Relaxed point defects in BCuS2 (Pna21)

Each is one defect in a periodic cell, named by the atoms that it adds and removes. Nearby atoms may have rearranged, and its site needn't be the most stable one. Unless it was free, the lattice is the bulk crystal's, which may come from another functional.

One S vacancy (B32Cu32S63, charge +2), loosely relaxed in r2SCAN:
127
Lattice="0 -7.0029 -11.2705 0 7.0029 -11.2705 11.4253 -7.0029 0" pbc="T T T"
S 4.934 -1.723 -20.271
S 1.98 -0.412 -20.288
B 1.066 -2.061 -19.759
Cu 9.668 -6.803 -19.699
Cu 6.576 -5.082 -19.693
Cu 3.956 -3.658 -19.661
Cu 0.699 1.26 -19.573
S 1.182 -2.119 -17.81
S 6.89 -1.397 -17.787
S 3.837 -0.029 -17.77
S 9.553 -3.462 -17.741
S 9.457 -6.64 -17.466
S 3.755 -3.852 -17.46
S 6.508 -5.272 -17.449
S 0.782 1.815 -17.429
Cu 10.558 -8.593 -16.916
B 7.56 -6.821 -16.918
B 4.653 -5.508 -16.93
B 10.339 -4.977 -16.907
B 1.852 -3.684 -16.947
Cu 4.851 -1.906 -16.879
Cu 1.756 -0.152 -16.884
Cu 7.469 -3.336 -16.819
S 7.581 -6.973 -14.952
S 4.533 -5.605 -14.966
S 10.231 -4.89 -14.96
S 1.877 -3.489 -15.001
S 7.573 0.04 -14.952
S 4.527 1.405 -14.97
S 1.868 3.48 -14.929
S 10.615 -8.763 -14.671
S 1.957 -0.319 -14.673
S 7.676 -3.142 -14.62
S 10.625 -1.765 -14.589
S 4.92 -1.71 -14.637
B 1.049 -1.969 -14.202
B 9.589 -10.318 -14.114
B 6.797 -8.488 -14.118
B 3.89 -7.192 -14.099
Cu 6.574 -5.092 -14.058
B 9.573 -3.32 -14.076
B 6.782 -1.471 -14.114
B 3.855 -0.169 -14.115
Cu 0.849 1.601 -14.059
Cu 9.648 -6.841 -14.007
Cu 0.928 -5.341 -14.042
Cu 3.965 -3.648 -14.036
S 1.205 -2.181 -12.267
S 6.901 -8.409 -12.157
S 6.901 -1.394 -12.154
S 9.583 -10.458 -12.126
S 3.869 -7.051 -12.14
S 9.55 -3.485 -12.117
S 3.823 -0.028 -12.144
S 1.174 4.855 -12.142
B 1.893 -3.86 -11.903
S 9.451 -6.663 -11.805
S 0.816 -5.321 -11.776
S 6.495 -5.282 -11.808
S 3.743 -3.853 -11.8
S 9.455 0.363 -11.807
S 0.786 1.738 -11.814
S 6.498 1.724 -11.813
S 3.745 3.136 -11.81
B 10.335 -11.976 -11.303
Cu 10.621 -8.583 -11.255
B 7.548 -6.835 -11.28
B 4.643 -5.55 -11.307
B 10.35 -4.997 -11.295
B 7.55 0.184 -11.275
B 4.635 1.474 -11.298
B 1.847 3.283 -11.278
Cu 7.492 -10.351 -11.194
Cu 4.862 -8.93 -11.243
Cu 1.834 -7.247 -11.211
Cu 7.471 -3.344 -11.194
Cu 4.849 -1.861 -11.248
Cu 10.561 -1.595 -11.248
Cu 1.746 -0.23 -11.213
S 10.38 -11.843 -9.328
S 7.541 -6.955 -9.307
S 4.397 -5.569 -9.348
S 10.241 -4.904 -9.341
S 7.59 0.042 -9.311
S 4.53 1.393 -9.331
S 1.875 3.439 -9.317
S 7.717 -10.15 -8.993
S 10.676 -8.781 -8.987
S 7.671 -3.157 -8.991
S 10.63 -1.788 -9.004
S 4.916 -1.711 -9.01
S 1.983 -0.399 -8.997
B 6.789 -8.485 -8.466
B 9.577 -3.331 -8.458
B 6.804 -1.478 -8.475
B 9.59 -10.328 -8.409
B 3.867 -7.198 -8.448
Cu 9.588 -6.834 -8.389
Cu 6.486 -5.097 -8.444
B 3.891 -0.16 -8.421
Cu 0.868 1.6 -8.438
Cu 4.239 -3.669 -8.29
B 0.886 -1.62 -8.146
S 9.551 -3.483 -6.495
S 6.901 -1.397 -6.523
S 3.858 -0.025 -6.483
S 1.145 -2.022 -6.383
S 9.447 -6.653 -6.181
S 6.482 -5.271 -6.183
S 3.717 -3.842 -6.164
S 0.794 1.768 -6.197
B 4.624 -5.524 -5.65
B 10.358 -4.988 -5.662
B 7.542 -6.822 -5.645
B 1.84 -3.68 -5.604
Cu 7.473 -3.345 -5.561
Cu 4.858 -1.908 -5.61
Cu 10.491 -8.592 -5.535
Cu 1.817 -0.089 -5.482
S 10.272 -4.895 -3.695
S 7.69 -3.157 -3.36
S 4.934 -1.732 -3.368
S 1.98 -0.348 -3.313
Cu 6.571 -5.091 -2.787
B 1.064 -2.02 -2.821
Cu 9.63 -6.819 -2.742
Cu 3.952 -3.655 -2.737

One S vacancy (B32Cu32S63, charge -2), loosely relaxed in r2SCAN:
127
Lattice="0 -7.0029 -11.2705 0 7.0029 -11.2705 11.4253 -7.0029 0" pbc="T T T"
S 4.936 -1.763 -20.254
S 1.983 -0.415 -20.273
B 1.043 -2.08 -19.758
Cu 9.67 -6.878 -19.654
Cu 6.578 -5.106 -19.703
Cu 3.785 -3.701 -19.698
S 9.584 -3.472 -17.773
S 1.199 -2.123 -17.784
S 6.918 -1.381 -17.796
S 3.855 -0.048 -17.768
S 9.464 -6.651 -17.453
S 6.506 -5.282 -17.455
S 3.728 -3.873 -17.465
S 0.808 1.765 -17.462
B 7.56 -6.827 -16.906
B 4.639 -5.533 -16.945
B 10.366 -4.985 -16.944
B 1.811 -3.722 -16.914
Cu 7.487 -3.337 -16.871
Cu 4.863 -1.934 -16.885
Cu 10.63 -8.526 -16.813
Cu 1.768 -0.174 -16.832
S 4.549 -5.614 -14.977
S 10.275 -4.9 -15.005
S 4.536 1.381 -14.964
S 1.899 3.48 -14.972
S 7.597 -6.976 -14.941
S 1.882 -3.559 -14.932
S 7.6 0.018 -14.943
S 7.701 -3.158 -14.668
S 10.659 -1.773 -14.689
S 10.672 -8.791 -14.577
S 4.953 -1.744 -14.633
S 2.008 -0.398 -14.633
Cu 0.933 1.577 -14.153
B 6.807 -8.486 -14.086
B 3.886 -7.19 -14.104
Cu 6.585 -5.085 -14.051
B 9.609 -3.326 -14.136
B 1.105 -2.052 -14.076
B 6.816 -1.506 -14.112
B 3.894 -0.202 -14.09
B 9.614 -10.337 -14.04
Cu 9.668 -6.846 -14.036
Cu 0.887 -5.439 -14.047
Cu 3.961 -3.672 -14.011
S 9.653 -3.558 -12.214
S 1.204 4.866 -12.17
S 9.591 -10.489 -12.083
S 6.93 -8.39 -12.134
S 3.877 -7.038 -12.138
S 1.216 -2.131 -12.118
S 6.945 -1.443 -12.143
S 3.886 -0.05 -12.132
S 0.881 1.72 -11.941
S 9.523 -6.677 -11.833
S 0.819 -5.259 -11.804
S 6.559 -5.271 -11.799
S 3.782 -3.871 -11.804
S 9.485 0.309 -11.788
S 6.532 1.698 -11.8
S 3.777 3.143 -11.789
B 10.495 -5.044 -11.362
B 10.378 -12.018 -11.273
B 7.638 -6.817 -11.279
B 4.69 -5.534 -11.296
B 1.872 -3.711 -11.257
B 7.582 0.144 -11.262
B 4.662 1.465 -11.285
B 1.853 3.261 -11.307
Cu 7.497 -10.354 -11.184
Cu 4.883 -8.911 -11.232
Cu 10.594 -8.591 -11.178
Cu 1.802 -7.206 -11.203
Cu 7.647 -3.358 -11.151
Cu 4.891 -1.92 -11.235
Cu 10.573 -1.698 -11.201
Cu 1.809 -0.173 -11.174
Cu 10.694 -4.415 -9.481
S 10.256 -11.922 -9.324
S 7.663 -6.978 -9.326
S 4.554 -5.641 -9.336
S 1.879 -3.576 -9.305
S 7.582 0.01 -9.298
S 4.524 1.379 -9.332
S 1.654 3.322 -9.335
S 7.713 -10.163 -8.983
S 4.93 -1.746 -8.986
S 1.969 -0.369 -8.98
S 10.65 -8.739 -8.939
S 7.696 -3.165 -8.919
S 10.604 -1.85 -8.935
B 9.645 -10.305 -8.472
B 6.841 -8.486 -8.477
B 3.88 -7.221 -8.469
B 1.094 -2.031 -8.504
B 6.78 -1.505 -8.462
B 3.836 -0.22 -8.479
Cu 0.876 -5.465 -8.431
Cu 6.575 -5.105 -8.417
Cu 3.96 -3.688 -8.383
Cu 9.179 -5.674 -8.313
B 9.482 -3.482 -8.158
S 1.224 -2.124 -6.531
S 6.899 -1.394 -6.503
S 3.84 -0.042 -6.496
S 9.519 -3.374 -6.265
S 9.448 -6.568 -6.227
S 6.497 -5.28 -6.162
S 3.764 -3.872 -6.178
S 0.744 1.806 -6.225
Cu 10.585 -8.532 -5.679
B 4.647 -5.541 -5.656
B 1.859 -3.683 -5.653
B 7.591 -6.811 -5.64
B 10.363 -4.937 -5.578
Cu 4.858 -1.914 -5.601
Cu 1.721 -0.117 -5.606
Cu 7.404 -3.348 -5.48
S 10.257 -4.912 -3.632
S 4.945 -1.735 -3.352
S 1.992 -0.361 -3.382
S 7.693 -3.154 -3.295
B 1.085 -2.023 -2.858
Cu 6.574 -5.112 -2.781
Cu 9.667 -6.878 -2.723
Cu 3.964 -3.672 -2.729

One S vacancy (B32Cu32S63, charge +1, atomic moments summing to 0.5 μB), loosely relaxed in r2SCAN:
127
Lattice="0 -7.0029 -11.2705 0 7.0029 -11.2705 11.4253 -7.0029 0" pbc="T T T"
S 4.935 -1.714 -20.27
S 1.974 -0.39 -20.28
B 1.065 -2.051 -19.758
Cu 9.661 -6.803 -19.694
Cu 6.576 -5.075 -19.695
Cu 3.956 -3.652 -19.659
Cu 0.72 1.33 -19.588
S 9.554 -3.461 -17.753
S 1.181 -2.113 -17.806
S 6.891 -1.391 -17.788
S 3.837 -0.022 -17.77
S 9.456 -6.639 -17.464
S 3.75 -3.851 -17.457
S 6.505 -5.273 -17.45
S 0.784 1.815 -17.424
Cu 10.558 -8.591 -16.906
B 7.559 -6.819 -16.92
B 4.646 -5.514 -16.937
B 10.342 -4.97 -16.915
B 1.843 -3.685 -16.942
Cu 4.851 -1.904 -16.882
Cu 1.754 -0.146 -16.873
Cu 7.474 -3.335 -16.826
S 7.581 -6.972 -14.951
S 4.529 -5.607 -14.97
S 10.231 -4.889 -14.962
S 1.871 -3.501 -14.991
S 7.573 0.039 -14.952
S 4.526 1.406 -14.97
S 1.867 3.477 -14.921
S 10.62 -8.763 -14.659
S 1.957 -0.324 -14.662
S 7.678 -3.143 -14.624
S 10.626 -1.768 -14.596
S 4.922 -1.708 -14.637
B 1.055 -1.98 -14.184
B 9.586 -10.315 -14.106
B 6.792 -8.484 -14.114
B 3.881 -7.19 -14.099
Cu 0.889 -5.383 -14.074
Cu 6.57 -5.091 -14.058
B 9.577 -3.319 -14.078
B 6.785 -1.473 -14.115
B 3.856 -0.167 -14.11
Cu 0.847 1.601 -14.052
Cu 9.651 -6.838 -14.002
Cu 3.968 -3.648 -14.043
S 6.899 -8.403 -12.153
S 1.209 -2.165 -12.242
S 6.901 -1.391 -12.156
S 9.581 -10.459 -12.127
S 3.862 -7.042 -12.138
S 9.551 -3.485 -12.117
S 3.826 -0.022 -12.145
S 1.175 4.863 -12.14
S 9.459 -6.669 -11.798
S 0.814 -5.301 -11.798
S 6.493 -5.28 -11.807
B 1.889 -3.829 -11.844
S 3.744 -3.848 -11.804
S 9.453 0.362 -11.808
S 0.786 1.74 -11.805
S 6.499 1.727 -11.814
S 3.741 3.141 -11.803
B 10.343 -11.976 -11.301
B 7.553 -6.831 -11.272
B 4.639 -5.542 -11.301
B 10.349 -4.997 -11.284
B 7.55 0.186 -11.274
B 4.635 1.478 -11.293
B 1.842 3.29 -11.27
Cu 7.494 -10.346 -11.194
Cu 4.857 -8.921 -11.241
Cu 10.627 -8.6 -11.219
Cu 1.82 -7.226 -11.205
Cu 7.472 -3.341 -11.196
Cu 4.849 -1.865 -11.249
Cu 10.561 -1.593 -11.247
Cu 1.757 -0.222 -11.181
S 10.363 -11.853 -9.337
S 7.552 -6.946 -9.303
S 4.407 -5.557 -9.341
S 10.238 -4.908 -9.33
S 7.579 0.04 -9.312
S 4.529 1.397 -9.334
S 1.871 3.447 -9.309
S 7.72 -10.143 -8.997
S 10.71 -8.79 -8.961
S 7.67 -3.153 -8.993
S 10.628 -1.783 -9.002
S 4.908 -1.715 -9.011
S 1.978 -0.407 -8.968
B 6.797 -8.477 -8.471
B 3.865 -7.186 -8.45
B 9.578 -3.331 -8.462
B 6.788 -1.482 -8.478
B 9.617 -10.304 -8.437
Cu 9.632 -6.865 -8.385
Cu 6.49 -5.084 -8.439
B 3.857 -0.166 -8.449
Cu 0.874 1.577 -8.436
Cu 4.136 -3.652 -8.297
B 1.066 -1.93 -8.277
S 9.552 -3.478 -6.498
S 6.896 -1.393 -6.524
S 3.848 -0.024 -6.492
S 1.15 -2.05 -6.417
S 9.446 -6.65 -6.18
S 6.484 -5.268 -6.182
S 3.714 -3.84 -6.152
S 0.79 1.768 -6.193
B 4.624 -5.513 -5.654
B 10.354 -4.986 -5.667
Cu 10.509 -8.586 -5.552
B 7.547 -6.816 -5.646
B 1.826 -3.646 -5.605
Cu 7.474 -3.34 -5.561
Cu 4.853 -1.902 -5.61
Cu 1.797 -0.115 -5.508
S 10.25 -4.891 -3.7
S 7.685 -3.151 -3.359
S 4.93 -1.73 -3.365
S 1.978 -0.352 -3.325
Cu 6.571 -5.09 -2.788
B 1.066 -2.021 -2.823
Cu 9.635 -6.825 -2.743
Cu 3.951 -3.655 -2.731

One S vacancy (B32Cu32S63, charge -1, atomic moments summing to 0.7 μB), loosely relaxed in r2SCAN:
127
Lattice="0 -7.0029 -11.2705 0 7.0029 -11.2705 11.4253 -7.0029 0" pbc="T T T"
S 4.934 -1.762 -20.252
S 1.981 -0.399 -20.268
Cu 6.578 -5.11 -19.699
Cu 3.818 -3.708 -19.685
B 1.059 -2.051 -19.746
Cu 9.667 -6.872 -19.644
S 9.583 -3.477 -17.762
S 1.202 -2.115 -17.779
S 6.921 -1.388 -17.79
S 3.856 -0.047 -17.766
S 6.51 -5.285 -17.451
S 3.733 -3.874 -17.46
S 9.467 -6.654 -17.442
S 0.807 1.765 -17.45
B 7.564 -6.829 -16.905
B 4.643 -5.536 -16.943
B 10.368 -4.987 -16.93
B 1.819 -3.718 -16.916
Cu 7.492 -3.344 -16.854
Cu 4.863 -1.932 -16.884
Cu 10.619 -8.545 -16.819
Cu 1.773 -0.169 -16.822
S 4.545 -5.616 -14.978
S 10.269 -4.903 -14.98
S 7.604 0.021 -14.951
S 4.538 1.381 -14.965
S 1.894 3.48 -14.959
S 7.596 -6.98 -14.937
S 1.879 -3.555 -14.937
S 7.704 -3.159 -14.651
S 10.653 -1.772 -14.675
S 10.665 -8.792 -14.583
S 4.952 -1.743 -14.633
S 2.002 -0.39 -14.623
B 9.61 -10.34 -14.052
B 6.803 -8.49 -14.09
B 3.884 -7.191 -14.107
Cu 0.88 -5.435 -14.054
Cu 6.581 -5.091 -14.058
B 9.607 -3.321 -14.122
B 1.101 -2.051 -14.078
B 6.814 -1.5 -14.118
B 3.895 -0.2 -14.09
Cu 0.924 1.577 -14.126
Cu 9.668 -6.852 -14.016
Cu 3.959 -3.671 -14.012
S 9.618 -3.535 -12.176
S 6.932 -1.426 -12.151
S 1.191 4.875 -12.168
S 9.586 -10.492 -12.093
S 6.92 -8.398 -12.136
S 3.87 -7.042 -12.14
S 1.209 -2.131 -12.122
S 3.88 -0.049 -12.131
S 0.859 1.725 -11.885
S 9.505 -6.68 -11.808
S 0.815 -5.256 -11.809
S 6.54 -5.278 -11.809
S 3.773 -3.872 -11.805
S 9.479 0.318 -11.792
S 6.527 1.703 -11.8
S 3.769 3.142 -11.795
B 10.444 -5.043 -11.387
B 10.38 -12.014 -11.274
B 7.604 -6.821 -11.284
B 4.673 -5.536 -11.297
B 1.867 -3.71 -11.258
B 7.577 0.151 -11.264
B 4.66 1.463 -11.284
B 1.858 3.293 -11.304
Cu 7.497 -10.355 -11.182
Cu 4.871 -8.911 -11.23
Cu 10.592 -8.607 -11.177
Cu 1.799 -7.197 -11.201
Cu 7.579 -3.352 -11.171
Cu 4.884 -1.922 -11.236
Cu 10.564 -1.665 -11.195
Cu 1.814 -0.183 -11.168
Cu 10.875 -4.474 -9.441
S 10.257 -11.92 -9.324
S 7.654 -6.99 -9.333
S 4.55 -5.637 -9.335
S 1.878 -3.574 -9.305
S 7.587 0.004 -9.298
S 4.529 1.374 -9.333
S 1.691 3.354 -9.331
S 7.713 -10.166 -8.981
S 4.938 -1.751 -8.986
S 1.976 -0.376 -8.972
S 10.649 -8.746 -8.937
S 7.709 -3.178 -8.944
S 10.61 -1.844 -8.942
B 9.641 -10.309 -8.463
B 6.835 -8.498 -8.467
B 3.883 -7.214 -8.462
B 1.094 -2.035 -8.496
B 6.788 -1.508 -8.461
B 3.844 -0.222 -8.474
Cu 9.217 -5.683 -8.375
Cu 0.873 -5.449 -8.422
Cu 6.585 -5.125 -8.422
Cu 3.952 -3.687 -8.378
B 9.51 -3.469 -8.241
S 1.218 -2.125 -6.522
S 6.901 -1.398 -6.506
S 3.845 -0.044 -6.495
S 9.533 -3.394 -6.329
S 9.45 -6.57 -6.247
S 6.501 -5.278 -6.166
S 3.761 -3.873 -6.172
S 0.755 1.805 -6.233
Cu 10.577 -8.536 -5.672
B 4.648 -5.539 -5.656
B 7.587 -6.811 -5.646
B 10.371 -4.945 -5.603
B 1.858 -3.685 -5.646
Cu 4.858 -1.915 -5.602
Cu 1.731 -0.121 -5.608
Cu 7.43 -3.346 -5.496
S 10.258 -4.909 -3.656
S 4.943 -1.737 -3.355
S 1.988 -0.359 -3.385
S 7.694 -3.158 -3.307
B 1.084 -2.017 -2.858
Cu 6.575 -5.112 -2.781
Cu 9.667 -6.866 -2.728
Cu 3.962 -3.671 -2.732

One Cu vacancy (B32Cu31S64, charge -1), relaxed in r2SCAN:
127
Lattice="0 -7.0029 -11.2705 0 7.0029 -11.2705 11.4253 -7.0029 0" pbc="T T T"
S 1.985 -0.378 -20.359
S 4.917 -1.731 -20.27
B 1.107 -1.999 -19.774
Cu 9.666 -6.846 -19.653
Cu 6.574 -5.092 -19.696
Cu 3.945 -3.666 -19.648
S 9.557 -3.476 -17.765
S 1.192 -2.106 -17.794
S 6.893 -1.397 -17.793
S 3.834 -0.027 -17.774
S 9.457 -6.655 -17.45
S 0.791 1.773 -17.462
S 6.503 -5.281 -17.449
S 3.743 -3.854 -17.442
Cu 10.572 -8.598 -16.885
B 7.558 -6.827 -16.912
B 4.639 -5.521 -16.921
B 10.357 -4.986 -16.933
B 1.838 -3.676 -16.905
Cu 4.849 -1.899 -16.882
Cu 7.479 -3.341 -16.833
Cu 1.764 -0.159 -16.83
S 4.528 -5.607 -14.964
S 10.242 -4.897 -14.974
S 4.532 1.397 -14.974
S 7.584 -6.979 -14.946
S 1.864 -3.541 -14.937
S 7.586 0.029 -14.948
S 1.871 3.468 -14.946
S 10.636 -8.782 -14.638
S 7.684 -3.153 -14.63
S 10.647 -1.786 -14.624
S 4.926 -1.727 -14.633
S 1.971 -0.355 -14.628
B 9.59 -10.328 -14.092
B 6.778 -8.487 -14.109
B 3.862 -7.173 -14.057
Cu 6.573 -5.097 -14.061
B 9.591 -3.319 -14.094
B 1.073 -2.024 -14.109
B 6.789 -1.483 -14.114
B 3.871 -0.177 -14.098
Cu 0.861 1.593 -14.065
Cu 9.661 -6.846 -14.012
Cu 0.86 -5.429 -13.995
Cu 3.946 -3.659 -14.009
S 1.182 -2.109 -12.154
S 6.9 -1.395 -12.156
S 9.56 -10.479 -12.132
S 6.863 -8.397 -12.15
S 3.76 -7.011 -12.128
S 9.568 -3.463 -12.128
S 3.845 -0.027 -12.134
S 1.252 4.949 -12.128
S 9.449 -6.652 -11.812
S 0.815 -5.272 -11.75
S 6.492 -5.283 -11.819
S 3.739 -3.85 -11.809
S 9.474 0.345 -11.803
S 6.512 1.727 -11.815
S 0.787 1.773 -11.821
S 3.746 3.144 -11.809
B 10.394 -11.98 -11.302
B 7.543 -6.825 -11.283
B 4.612 -5.541 -11.312
B 10.354 -4.983 -11.3
B 1.82 -3.706 -11.286
Cu 10.615 -1.609 -11.254
B 7.573 0.179 -11.281
B 4.646 1.483 -11.301
B 1.825 3.342 -11.296
Cu 7.485 -10.335 -11.202
Cu 4.796 -8.861 -11.248
Cu 10.565 -8.599 -11.248
Cu 7.478 -3.347 -11.201
Cu 4.851 -1.909 -11.246
Cu 1.765 -0.158 -11.196
S 10.242 -11.893 -9.332
S 7.58 -6.977 -9.315
S 4.524 -5.618 -9.345
S 10.24 -4.898 -9.34
S 1.862 -3.537 -9.306
S 7.586 0.029 -9.312
S 4.534 1.394 -9.337
S 1.871 3.462 -9.321
S 7.681 -10.152 -8.998
S 10.636 -8.778 -8.999
S 7.688 -3.147 -8.995
S 10.651 -1.775 -9.006
S 4.924 -1.728 -8.997
S 1.97 -0.353 -8.993
B 9.586 -10.325 -8.461
B 6.774 -8.486 -8.485
B 3.822 -7.192 -8.483
B 9.598 -3.315 -8.466
B 1.077 -2.027 -8.478
B 6.787 -1.481 -8.482
B 3.871 -0.178 -8.461
Cu 9.656 -6.843 -8.376
Cu 0.871 -5.472 -8.449
Cu 6.565 -5.094 -8.431
Cu 3.944 -3.672 -8.387
Cu 0.862 1.598 -8.429
S 9.559 -3.476 -6.495
S 1.185 -2.106 -6.517
S 6.896 -1.397 -6.521
S 3.844 -0.026 -6.495
S 9.457 -6.655 -6.174
S 6.502 -5.281 -6.181
S 3.745 -3.855 -6.178
S 0.791 1.777 -6.179
B 4.635 -5.528 -5.665
B 10.356 -4.984 -5.652
Cu 10.569 -8.599 -5.602
B 7.556 -6.827 -5.644
B 1.84 -3.684 -5.641
Cu 7.479 -3.343 -5.561
Cu 4.851 -1.904 -5.604
Cu 1.766 -0.16 -5.555
S 10.252 -4.901 -3.693
S 7.686 -3.149 -3.359
S 4.922 -1.72 -3.358
S 1.962 -0.356 -3.358
Cu 6.573 -5.092 -2.79
B 1.087 -2.03 -2.796
Cu 9.663 -6.85 -2.736
Cu 3.953 -3.66 -2.741

One B vacancy (B31Cu32S64, charge -3), loosely relaxed in r2SCAN:
127
Lattice="0 -7.0029 -11.2705 0 7.0029 -11.2705 11.4253 -7.0029 0" pbc="T T T"
S 4.928 -1.722 -20.271
S 1.974 -0.325 -20.262
B 1.086 -1.995 -19.756
Cu 9.645 -6.829 -19.659
Cu 6.569 -5.097 -19.698
Cu 3.951 -3.663 -19.653
S 9.552 -3.467 -17.758
S 1.185 -2.092 -17.796
S 6.894 -1.398 -17.794
S 3.853 -0.016 -17.776
S 9.452 -6.644 -17.454
S 3.745 -3.852 -17.45
S 0.778 1.806 -17.455
S 6.5 -5.279 -17.448
Cu 10.557 -8.598 -16.906
B 7.559 -6.824 -16.912
B 4.634 -5.526 -16.923
B 10.354 -4.973 -16.927
B 1.834 -3.66 -16.885
Cu 4.85 -1.898 -16.884
Cu 1.772 -0.125 -16.89
Cu 7.478 -3.342 -16.827
S 4.522 -5.597 -14.973
S 10.237 -4.894 -14.962
S 1.85 -3.483 -14.961
S 4.538 1.406 -14.963
S 7.575 -6.972 -14.949
S 7.572 0.022 -14.949
S 1.866 3.478 -14.921
S 10.603 -8.757 -14.679
S 1.969 -0.292 -14.695
S 7.675 -3.15 -14.625
S 10.632 -1.773 -14.611
S 4.902 -1.719 -14.646
B 9.591 -10.307 -14.092
B 6.785 -8.491 -14.114
B 3.866 -7.172 -14.077
Cu 6.572 -5.093 -14.056
B 9.585 -3.321 -14.082
B 1.043 -1.921 -14.085
B 6.757 -1.484 -14.11
B 3.844 -0.167 -14.098
Cu 9.65 -6.839 -14.002
Cu 0.832 -5.393 -14.045
Cu 3.953 -3.667 -13.993
Cu 0.858 1.601 -14.05
S 1.212 -2.137 -12.276
S 6.91 -8.421 -12.159
S 6.857 -1.418 -12.157
S 9.566 -10.494 -12.145
S 3.87 -7.021 -12.134
S 9.57 -3.489 -12.125
S 3.825 -0.048 -12.132
S 1.199 4.897 -12.139
S 9.513 -6.705 -11.794
S 0.685 -5.332 -11.838
S 6.602 -5.337 -11.813
S 3.883 -3.913 -11.812
S 9.371 0.32 -11.811
S 6.478 1.709 -11.817
S 0.809 1.762 -11.801
S 3.742 3.144 -11.807
B 10.373 -12.059 -11.359
B 7.623 -6.857 -11.288
B 4.725 -5.478 -11.35
B 10.371 -5.008 -11.3
B 7.519 0.152 -11.294
B 4.619 1.461 -11.308
B 1.838 3.317 -11.282
Cu 7.495 -10.372 -11.215
Cu 4.85 -8.9 -11.249
Cu 10.703 -8.645 -11.243
Cu 1.75 -7.147 -11.192
Cu 7.489 -3.352 -11.194
Cu 4.855 -1.985 -11.237
Cu 10.556 -1.584 -11.249
Cu 1.718 -0.243 -11.225
S 10.235 -11.905 -9.347
S 7.598 -6.99 -9.311
S 4.548 -5.594 -9.341
S 10.239 -4.9 -9.338
S 1.866 -3.461 -9.255
S 7.562 0.015 -9.316
S 4.528 1.391 -9.343
S 1.868 3.484 -9.313
S 7.682 -10.163 -9.003
S 10.651 -8.793 -8.975
S 7.678 -3.15 -8.997
S 10.637 -1.767 -9.005
S 4.909 -1.74 -8.987
S 1.967 -0.35 -8.985
B 9.602 -10.332 -8.473
B 6.793 -8.497 -8.49
B 3.889 -7.154 -8.474
B 9.587 -3.317 -8.473
B 6.757 -1.479 -8.482
B 3.846 -0.184 -8.473
Cu 9.67 -6.864 -8.373
Cu 0.894 -5.322 -8.45
Cu 6.57 -5.099 -8.428
Cu 3.879 -3.669 -8.365
B 1.119 -2.072 -8.385
Cu 0.865 1.587 -8.428
S 9.553 -3.475 -6.51
S 6.893 -1.391 -6.519
S 3.839 -0.025 -6.495
S 1.165 -2.072 -6.435
S 9.448 -6.649 -6.173
S 6.499 -5.276 -6.179
S 3.741 -3.844 -6.159
S 0.784 1.791 -6.183
B 4.63 -5.506 -5.654
B 10.347 -4.975 -5.653
Cu 10.542 -8.587 -5.583
B 7.548 -6.823 -5.641
B 1.829 -3.657 -5.61
Cu 7.477 -3.338 -5.57
Cu 4.851 -1.902 -5.609
Cu 1.773 -0.124 -5.539
S 10.229 -4.889 -3.712
S 7.678 -3.15 -3.37
S 4.924 -1.721 -3.362
S 1.973 -0.343 -3.347
Cu 6.573 -5.088 -2.788
B 1.08 -2.009 -2.82
Cu 9.642 -6.837 -2.739
Cu 3.949 -3.653 -2.736
